Relaxed crystal structures

Fe4GaAl3 (P2/m), relaxed in revTPSS:
{"group": "P2/m", "cell": {"a": 4.008, "b": 2.912, "c": 8.031, "beta": 93.76}, "sites": [["Fe", "1a", 0, 0, 0], ["Fe", "1c", 0, 0, 0.5], ["Fe", "2m", 0.4673, 0, 0.242], ["Ga", "1e", 0.5, 0.5, 0], ["Al", "1h", 0.5, 0.5, 0.5], ["Al", "2n", 0.0256, 0.5, 0.7411]]}
